Relaxed surfaces of Zr4CuO2 (Cmcm)

Miller indices refer to the conventional cell with roughly a = 3.4 Å, b = 11.1 Å, c = 11.4 Å. A slab's termination, or an adsorbate's site, needn't be the most stable one. Unless it was free, the lattice is the bulk crystal's, which may come from another functional.

A (010) slab (4 Cu, 8 O and 16 Zr atoms), relaxed in r2SCAN:
28
Lattice="3.3948 0 0 0 11.3559 0 0 0 25.7292" pbc="T T F"
Zr 0 0.995 7.732
Zr 0 4.682 7.732
Cu 1.697 2.839 8.636
O 0 6.436 8.801
O 0 10.598 8.801
Zr 0 8.517 9.328
Zr 1.697 5.705 10.14
Zr 1.697 11.329 10.14
Zr 0 2.839 10.747
Cu 1.697 8.517 11.299
O 0 0.713 11.532
O 0 4.965 11.532
Zr 0 6.938 12.73
Zr 0 10.095 12.73
Zr 1.697 1.26 12.999
Zr 1.697 4.418 12.999
O 1.697 6.391 14.197
O 1.697 10.643 14.197
Cu 0 2.839 14.43
Zr 1.697 8.517 14.983
Zr 0 0.027 15.59
Zr 0 5.651 15.59
Zr 1.697 2.839 16.402
O 1.697 0.758 16.928
O 1.697 4.92 16.928
Cu 0 8.517 17.093
Zr 1.697 6.673 17.997
Zr 1.697 10.36 17.997

A (010) slab with F added as an adsorbate (8 Cu, 1 F, 16 O and 32 Zr atoms), relaxed in r2SCAN with the first 28 atoms held:
57
Lattice="6.7896 0 0 0 11.3559 0 0 0 25.7292" pbc="T T F"
Zr 0 0.995 6.482
Zr 3.395 0.995 6.482
Zr 0 4.682 6.482
Zr 3.395 4.682 6.482
Cu 1.697 2.839 7.386
Cu 5.092 2.839 7.386
O 0 6.436 7.551
O 3.395 6.436 7.551
O 0 10.598 7.551
O 3.395 10.598 7.551
Zr 0 8.517 8.078
Zr 3.395 8.517 8.078
Zr 1.697 5.705 8.89
Zr 5.092 5.705 8.89
Zr 1.697 11.329 8.89
Zr 5.092 11.329 8.89
Zr 0 2.839 9.497
Zr 3.395 2.839 9.497
Cu 1.697 8.517 10.049
Cu 5.092 8.517 10.049
O 0 0.713 10.282
O 3.395 0.713 10.282
O 0 4.965 10.282
O 3.395 4.965 10.282
Zr 0 6.938 11.48
Zr 3.395 6.938 11.48
Zr 0 10.095 11.48
Zr 3.395 10.095 11.48
Zr 1.695 1.256 11.743
Zr 5.095 1.256 11.743
Zr 1.695 4.425 11.749
Zr 5.094 4.425 11.749
O 1.704 10.648 12.941
O 5.086 10.648 12.941
O 1.726 6.394 12.958
O 5.063 6.394 12.958
Cu 0 2.833 13.18
Cu 3.395 2.833 13.151
Zr 1.703 8.524 13.725
Zr 5.087 8.524 13.725
Zr 0 0.017 14.33
Zr 3.395 0.022 14.348
Zr 0 5.659 14.291
Zr 3.395 5.614 14.372
Zr 1.719 2.841 15.131
Zr 5.07 2.841 15.131
O 1.685 0.763 15.673
O 5.105 0.763 15.673
O 1.639 4.924 15.667
O 5.15 4.924 15.667
Cu 0 8.502 15.816
Cu 3.395 8.467 15.847
Zr 1.694 10.352 16.728
Zr 5.096 10.352 16.728
Zr 1.651 6.658 16.807
Zr 5.138 6.658 16.807
F 0 5.98 18.043

A (010) slab with F added as an adsorbate (8 Cu, 1 F, 16 O and 32 Zr atoms), relaxed in r2SCAN with the first 28 atoms held:
57
Lattice="6.7896 0 0 0 11.3559 0 0 0 25.7292" pbc="T T F"
Zr 0 0.995 6.482
Zr 3.395 0.995 6.482
Zr 0 4.682 6.482
Zr 3.395 4.682 6.482
Cu 1.697 2.839 7.386
Cu 5.092 2.839 7.386
O 0 6.436 7.551
O 3.395 6.436 7.551
O 0 10.598 7.551
O 3.395 10.598 7.551
Zr 0 8.517 8.078
Zr 3.395 8.517 8.078
Zr 1.697 5.705 8.89
Zr 5.092 5.705 8.89
Zr 1.697 11.329 8.89
Zr 5.092 11.329 8.89
Zr 0 2.839 9.497
Zr 3.395 2.839 9.497
Cu 1.697 8.517 10.049
Cu 5.092 8.517 10.049
O 0 0.713 10.282
O 3.395 0.713 10.282
O 0 4.965 10.282
O 3.395 4.965 10.282
Zr 0 6.938 11.48
Zr 3.395 6.938 11.48
Zr 0 10.095 11.48
Zr 3.395 10.095 11.48
Zr 5.092 1.252 11.728
Zr 5.092 4.427 11.739
Zr 1.697 1.268 11.757
Zr 1.697 4.426 11.765
O 5.092 6.394 12.94
O 1.697 10.657 12.944
O 5.092 10.653 12.94
O 1.697 6.404 12.998
Cu 3.434 2.832 13.17
Cu 6.751 2.832 13.17
Zr 1.697 8.545 13.662
Zr 5.092 8.517 13.803
Zr 3.4 0.024 14.338
Zr 6.784 0.024 14.338
Zr 3.418 5.624 14.334
Zr 6.766 5.624 14.334
Zr 1.697 2.841 15.097
Zr 5.092 2.842 15.176
O 1.697 0.773 15.668
O 5.092 0.761 15.682
O 1.697 4.931 15.658
O 5.092 4.922 15.703
Cu 0.205 8.473 15.864
Cu 3.189 8.473 15.864
Zr 5.092 6.795 16.66
Zr 5.092 10.302 16.667
Zr 1.697 10.429 16.807
Zr 1.697 6.52 16.977
F 1.697 5.877 18.811
